Relaxed structures: Pm-3m YZn(110) on F-43m GaAs(110)

4 cells of YZn(110) on 3 of GaAs(110), with [001] along [1-1-2]; the film is strained by −2.6% and −2.6% in the plane and +1.9% along its normal. The learned potential PET-MAD placed the film on the substrate, for up to three pairs of terminations. DFT then relaxed up to 6 Å on each side of the interface, with the rest of the substrate held and the rest of the film rigid, and the same atoms of each slab alone.

The interface (36 As, 36 Ga, 20 Y and 20 Zn atoms), relaxed in r2SCAN+rVV10:
112
Lattice="3.9949 5.6497 0 -7.9899 5.6497 0 0 0 48" pbc="T T F"
As -0.008 1.229 6.631
As -4.003 6.878 6.631
As -0.008 6.878 6.631
Ga -2.005 2.421 7.3
Ga -6 8.071 7.3
Ga -2.005 8.071 7.3
Ga -0.001 0.015 8.784
Ga -3.996 5.665 8.784
Ga -0.001 5.665 8.784
As -5.995 4.246 8.884
As -2 4.246 8.884
As 1.995 4.246 8.884
As -0.001 1.387 10.85
As -3.996 7.037 10.85
As -0.001 7.037 10.85
Ga -1.998 2.811 10.881
Ga -5.993 8.46 10.881
Ga -1.998 8.46 10.881
Ga 0 0 12.863
As -5.992 4.237 12.863
As -1.998 4.237 12.863
As 1.998 4.237 12.863
Ga -3.995 5.65 12.863
Ga 0 5.65 12.863
As 0 1.412 14.861
Ga -1.998 2.825 14.861
Ga 1.998 2.825 14.861
As -3.995 7.062 14.861
As 0 7.062 14.861
Ga -1.998 8.475 14.861
Ga 0 0 16.858
As -5.992 4.237 16.858
As -1.998 4.237 16.858
As 1.998 4.237 16.858
Ga -3.995 5.65 16.858
Ga 0 5.65 16.858
As 0 1.412 18.856
Ga -1.998 2.825 18.856
Ga 1.998 2.825 18.856
As -3.995 7.062 18.856
As 0 7.062 18.856
Ga -1.998 8.475 18.856
Ga 0 0 20.853
As -5.992 4.237 20.853
As -1.998 4.237 20.853
As 1.998 4.237 20.853
Ga -3.995 5.65 20.853
Ga 0 5.65 20.853
As 0 1.412 22.851
Ga -1.998 2.825 22.851
Ga 1.998 2.825 22.851
As -3.995 7.062 22.851
As 0 7.062 22.851
Ga -1.998 8.475 22.851
As -1.998 4.273 24.827
Ga 0.027 5.63 24.816
As -2.042 9.889 24.81
Ga 0.015 0.056 24.873
As 2.04 4.255 24.872
Ga -4.039 5.642 24.863
As 0.026 7.162 26.699
Ga -2.083 8.379 26.703
Ga -1.909 2.87 26.806
As 0.08 1.475 26.87
As -4.071 6.965 26.949
Ga 2.034 2.95 26.954
Ga -0.158 6.12 28.84
As -2.205 9.594 28.77
As -1.882 4.199 28.851
As 2.041 4.541 28.981
Ga -4.066 5.382 28.962
Ga 0.182 0.332 29.061
Y -4.415 8.028 30.423
Y -2.362 2.111 30.858
Y 0.014 4.576 31.165
Zn 0.599 1.618 31.319
Y -5.888 4.804 31.304
Zn -3.028 5.342 31.328
Zn -1.302 7.361 31.283
Zn 2.981 5.073 31.516
Zn 1.129 6.24 33.494
Zn -3.178 8.674 33.504
Zn -1.155 3.026 33.578
Zn -4.783 6.304 33.567
Y 1.848 3.224 33.721
Y -4.087 3.332 33.69
Y -1.884 6.01 33.757
Y 0.071 0.31 33.893
Y -2.006 1.831 36.291
Zn 0.99 1.831 36.291
Y -6.001 4.656 36.291
Zn -3.005 4.656 36.291
Y -0.009 4.656 36.291
Zn 2.987 4.656 36.291
Y -4.004 7.48 36.291
Zn -1.008 7.48 36.291
Y -0.007 0.415 38.808
Y -4.002 3.24 38.808
Y 1.99 3.24 38.808
Y -2.005 6.064 38.808
Zn -1.002 3.242 38.93
Zn -4.997 6.067 38.93
Zn 0.995 6.067 38.93
Zn -3 8.892 38.93
Zn 0.999 1.822 41.271
Zn -2.997 4.647 41.271
Zn 2.996 4.647 41.271
Zn -0.999 7.472 41.271
Y -1.999 1.825 41.429
Y -5.994 4.65 41.429
Y -0.002 4.65 41.429
Y -3.997 7.475 41.429

The strained slab of Pm-3m YZn(110) alone (20 Y and 20 Zn atoms), relaxed in r2SCAN+rVV10:
40
Lattice="3.9949 5.6497 0 -7.9899 5.6497 0 0 0 24" pbc="T T F"
Y -1.882 1.857 6.859
Y -6.146 4.872 6.865
Y -0.153 4.873 6.865
Y -3.879 7.507 6.861
Zn 1.136 2.173 6.974
Zn -3.172 4.556 6.976
Zn 2.821 4.556 6.976
Zn -0.861 7.824 6.973
Y -0.02 0.538 9.44
Zn -1.029 3.36 9.361
Zn -5.013 6.196 9.363
Y -2.017 6.188 9.441
Zn 0.979 6.196 9.361
Zn -3.026 9.01 9.363
Y -4.024 3.368 9.492
Y 1.969 3.368 9.492
Y -2.023 1.955 11.998
Zn 0.974 1.955 11.998
Y -6.018 4.78 11.998
Zn -3.022 4.78 11.998
Y -0.025 4.78 11.998
Zn 2.971 4.78 11.998
Y -4.02 7.604 11.998
Zn -1.024 7.604 11.998
Y -0.024 0.539 14.515
Y -4.019 3.364 14.515
Y 1.974 3.364 14.515
Y -2.021 6.189 14.515
Zn -1.018 3.366 14.637
Zn -5.014 6.191 14.637
Zn 0.979 6.191 14.637
Zn -3.016 9.016 14.637
Zn 0.982 1.946 16.978
Zn -3.013 4.771 16.978
Zn 2.979 4.771 16.978
Zn -1.015 7.596 16.978
Y -2.016 1.949 17.136
Y -6.011 4.774 17.136
Y -0.018 4.774 17.136
Y -4.013 7.599 17.136
